Relaxed crystal structures

SmRh2 (Fd-3m), relaxed in PBE:
{"group": "Fd-3m", "origin": 2, "cell": {"a": 7.61}, "sites": [["Sm", "8a", 0.125, 0.125, 0.125], ["Rh", "16d", 0.5, 0.5, 0.5]]}

SmRh5 (P6/mmm), relaxed in PBE:
{"group": "P6/mmm", "cell": {"a": 5.254, "c": 4.325}, "sites": [["Sm", "1a", 0, 0, 0], ["Rh", "2c", "1/3", "2/3", 0], ["Rh", "3g", 0.5, 0, 0.5]]}

SmRh3 (R-3m), relaxed in PBE:
{"group": "R-3m", "cell": {"a": 5.301, "c": 26.381}, "sites": [["Sm", "3a", 0, 0, 0], ["Sm", "6c", 0, 0, 0.1388], ["Rh", "3b", 0, 0, 0.5], ["Rh", "6c", 0, 0, 0.3327], ["Rh", "18h", 0.4997, 0.5003, 0.0817]]}

Sm2Rh17 (R-3m), relaxed in PBE:
{"group": "R-3m", "cell": {"a": 8.991, "c": 13.1}, "sites": [["Sm", "6c", 0, 0, 0.3383], ["Rh", "6c", 0, 0, 0.1008], ["Rh", "9d", 0.5, 0, 0.5], ["Rh", "18f", 0.2957, 0, 0], ["Rh", "18h", 0.4991, 0.5009, 0.1512]]}

Sm2Rh15 (R-3m), relaxed in PBE:
{"group": "R-3m", "cell": {"a": 5.408, "c": 32.38}, "sites": [["Sm", "6c", 0, 0, 0.3617], ["Rh", "3a", 0, 0, 0], ["Rh", "18h", 0.8322, 0.1678, 0.0653], ["Rh", "18h", 0.1682, 0.8318, 0.1329], ["Rh", "6c", 0, 0, 0.201]]}

SmRh5 (F-43m), relaxed in PBE:
{"group": "F-43m", "cell": {"a": 7.384}, "sites": [["Sm", "4a", 0, 0, 0], ["Rh", "4c", 0.25, 0.25, 0.25], ["Rh", "16e", 0.6242, 0.6242, 0.6242]]}

Sm2Rh15 (R-3m), relaxed in PBE:
{"group": "R-3m", "cell": {"a": 5.454, "c": 31.811}, "sites": [["Sm", "6c", 0, 0, 0.3049], ["Rh", "3a", 0, 0, 0], ["Rh", "18h", 0.1686, 0.8314, 0.0648], ["Rh", "18h", 0.5009, 0.4991, 0.1327], ["Rh", "6c", 0, 0, 0.1323]]}

Sm2Rh15 (C2/m), relaxed in PBE:
{"group": "C2/m", "cell": {"a": 9.403, "b": 5.418, "c": 10.827, "beta": 98.38}, "sites": [["Sm", "4i", 0.6804, 0, 0.0836], ["Rh", "2a", 0, 0, 0], ["Rh", "4i", 0.1998, 0, 0.194], ["Rh", "8j", 0.9493, 0.2507, 0.1948], ["Rh", "4i", 0.067, 0, 0.3983], ["Rh", "4i", 0.5686, 0, 0.3961], ["Rh", "8j", 0.3156, 0.2507, 0.3971]]}

Sm2Rh11 (P-3m1), relaxed in PBE:
{"group": "P-3m1", "cell": {"a": 5.433, "c": 8.483}, "sites": [["Sm", "2d", "1/3", "2/3", 0.1103], ["Rh", "1a", 0, 0, 0], ["Rh", "6i", 0.8329, 0.1671, 0.2453], ["Rh", "1b", 0, 0, 0.5], ["Rh", "3f", 0.5, 0, 0.5]]}

Sm2Rh7 (R-3m), relaxed in PBE:
{"group": "R-3m", "cell": {"a": 5.285, "c": 39.37}, "sites": [["Sm", "6c", 0, 0, 0.0501], ["Sm", "6c", 0, 0, 0.1471], ["Rh", "3b", 0, 0, 0.5], ["Rh", "6c", 0, 0, 0.2778], ["Rh", "6c", 0, 0, 0.3889], ["Rh", "9e", 0.5, 0, 0], ["Rh", "18h", 0.5003, 0.4997, 0.1098]]}
